Relaxed structures: Fm-3m LiCl(100) on Cmc21 Cs2Se3(010)

5 cells of LiCl(100) on 1 of Cs2Se3(010), with [031] along [100]; the film is strained by +1.6% and −1.0% in the plane and +0.0% along its normal. The learned potential PET-MAD placed the film on the substrate, for up to three pairs of terminations. DFT then relaxed up to 6 Å on each side of the interface, with the rest of the substrate held and the rest of the film rigid, and the same atoms of each slab alone.

The interface (40 Cl, 16 Cs, 40 Li and 24 Se atoms), relaxed in r2SCAN+rVV10:
120
Lattice="7.9551 0 0 0 8.1684 0 0 0 56" pbc="T T F"
Cs 7.951 8.022 7.177
Cs 3.972 2.495 7.257
Se 2.09 5.371 8.107
Se 5.864 5.358 8.115
Se 3.981 6.748 8.551
Se 7.949 2.671 9.453
Se 1.896 1.301 9.946
Se 6.048 1.302 9.941
Cs 0.003 6.379 10.858
Cs 3.975 4.153 11.062
Cs 3.978 0.026 12.782
Cs 0 2.303 13.028
Se 1.877 5.374 13.839
Se 6.078 5.374 13.839
Se 0 6.747 14.364
Se 3.978 2.663 15.229
Se 2.101 1.29 15.754
Se 5.854 1.29 15.754
Cs 3.978 6.387 16.565
Cs 0 4.11 16.81
Cs 0 0.026 18.526
Cs 3.978 2.303 18.771
Se 2.101 5.374 19.582
Se 5.854 5.374 19.582
Se 3.978 6.747 20.107
Se 0 2.663 20.972
Se 1.877 1.29 21.497
Se 6.078 1.29 21.497
Cs 0 6.387 22.308
Cs 3.978 4.11 22.553
Cs 3.956 0.099 24.349
Cs 0.066 2.229 24.55
Se 6.036 5.368 25.239
Se 1.845 5.4 25.305
Se 7.893 6.75 25.811
Se 3.962 2.516 27
Se 5.875 1.136 27.267
Se 2.049 1.204 27.574
Cs 3.963 6.333 28.032
Cs 7.854 4.056 28.07
Li 2.065 1.26 30.243
Cl 1.179 6.841 30.83
Cl 2.775 3.711 30.863
Cl 5.954 5.276 30.886
Cl 4.351 0.333 30.954
Cl 7.572 2.057 30.961
Li 5.142 2.741 31.036
Li 6.787 7.831 31.04
Li 0.44 4.491 31.31
Li 3.521 6.101 31.304
Li 4.327 0.411 33.502
Li 7.592 1.983 33.501
Cl 5.166 2.837 33.505
Li 2.773 3.555 33.521
Li 5.956 5.279 33.538
Li 1.188 7.007 33.521
Cl 6.752 7.721 33.505
Cl 1.982 1.195 33.553
Cl 0.395 4.479 33.598
Cl 3.563 6.084 33.595
Cl 4.367 0.379 36.081
Li 1.98 1.196 36.081
Cl 7.549 2.013 36.081
Li 5.162 2.829 36.081
Cl 2.776 3.646 36.081
Li 0.389 4.463 36.081
Cl 5.958 5.28 36.081
Li 3.571 6.097 36.081
Cl 1.185 6.914 36.081
Li 6.753 7.731 36.081
Li 4.367 0.379 38.622
Cl 1.98 1.196 38.622
Li 7.549 2.013 38.622
Cl 5.162 2.829 38.622
Li 2.776 3.646 38.622
Cl 0.389 4.463 38.622
Li 5.958 5.28 38.622
Cl 3.571 6.097 38.622
Li 1.185 6.914 38.622
Cl 6.753 7.731 38.622
Cl 4.367 0.379 41.164
Li 1.98 1.196 41.164
Cl 7.549 2.013 41.164
Li 5.162 2.829 41.164
Cl 2.776 3.646 41.164
Li 0.389 4.463 41.164
Cl 5.958 5.28 41.164
Li 3.571 6.097 41.164
Cl 1.185 6.914 41.164
Li 6.753 7.731 41.164
Li 4.367 0.379 43.706
Cl 1.98 1.196 43.706
Li 7.549 2.013 43.706
Cl 5.162 2.829 43.706
Li 2.776 3.646 43.706
Cl 0.389 4.463 43.706
Li 5.958 5.28 43.706
Cl 3.571 6.097 43.706
Li 1.185 6.914 43.706
Cl 6.753 7.731 43.706
Cl 4.366 0.376 46.22
Cl 7.548 2.01 46.22
Cl 2.775 3.644 46.22
Cl 5.957 5.277 46.22
Cl 1.184 6.911 46.22
Li 1.99 1.203 46.285
Li 5.172 2.836 46.285
Li 0.399 4.47 46.285
Li 3.581 6.104 46.285
Li 6.763 7.737 46.285
Li 4.37 0.382 48.645
Li 7.552 2.015 48.645
Li 2.779 3.649 48.645
Li 5.961 5.283 48.645
Li 1.188 6.916 48.645
Cl 1.981 1.194 48.822
Cl 5.163 2.828 48.822
Cl 0.39 4.461 48.822
Cl 3.572 6.095 48.822
Cl 6.754 7.729 48.822

The strained slab of Fm-3m LiCl(100) alone (40 Cl and 40 Li atoms), relaxed in r2SCAN+rVV10:
80
Lattice="7.9551 0 0 0 8.1684 0 0 0 32" pbc="T T F"
Cl 4.368 0.379 7.071
Cl 7.55 2.008 7.07
Cl 2.777 3.645 7.071
Cl 5.959 5.279 7.072
Cl 1.187 6.91 7.072
Li 1.983 1.2 7.253
Li 5.167 2.826 7.254
Li 0.394 4.485 7.258
Li 3.574 6.089 7.257
Li 6.755 7.74 7.255
Li 4.371 0.382 9.597
Li 7.55 2.014 9.595
Li 2.777 3.643 9.598
Li 5.961 5.283 9.597
Li 1.191 6.921 9.602
Cl 1.982 1.195 9.671
Cl 5.163 2.829 9.672
Cl 0.391 4.463 9.671
Cl 3.574 6.096 9.671
Cl 6.756 7.73 9.672
Cl 4.369 0.38 12.188
Li 1.983 1.197 12.188
Cl 7.551 2.014 12.188
Li 5.165 2.831 12.188
Cl 2.778 3.648 12.188
Li 0.391 4.465 12.188
Cl 5.96 5.281 12.188
Li 3.574 6.098 12.188
Cl 1.187 6.915 12.188
Li 6.755 7.732 12.188
Li 4.369 0.38 14.73
Cl 1.983 1.197 14.73
Li 7.551 2.014 14.73
Cl 5.165 2.831 14.73
Li 2.778 3.648 14.73
Cl 0.391 4.465 14.73
Li 5.96 5.281 14.73
Cl 3.574 6.098 14.73
Li 1.187 6.915 14.73
Cl 6.755 7.732 14.73
Cl 4.369 0.38 17.272
Li 1.983 1.197 17.272
Cl 7.551 2.014 17.272
Li 5.165 2.831 17.272
Cl 2.778 3.648 17.272
Li 0.391 4.465 17.272
Cl 5.96 5.281 17.272
Li 3.574 6.098 17.272
Cl 1.187 6.915 17.272
Li 6.755 7.732 17.272
Li 4.369 0.38 19.814
Cl 1.983 1.197 19.814
Li 7.551 2.014 19.814
Cl 5.165 2.831 19.814
Li 2.778 3.648 19.814
Cl 0.391 4.465 19.814
Li 5.96 5.281 19.814
Cl 3.574 6.098 19.814
Li 1.187 6.915 19.814
Cl 6.755 7.732 19.814
Cl 4.368 0.378 22.328
Cl 7.55 2.011 22.328
Cl 2.777 3.645 22.328
Cl 5.959 5.279 22.328
Cl 1.186 6.912 22.328
Li 1.992 1.204 22.392
Li 5.174 2.838 22.392
Li 0.401 4.471 22.392
Li 3.583 6.105 22.392
Li 6.765 7.739 22.392
Li 4.372 0.383 24.753
Li 7.554 2.017 24.753
Li 2.781 3.65 24.753
Li 5.963 5.284 24.753
Li 1.19 6.918 24.753
Cl 1.984 1.195 24.93
Cl 5.166 2.829 24.93
Cl 0.393 4.463 24.93
Cl 3.575 6.096 24.93
Cl 6.757 7.73 24.93
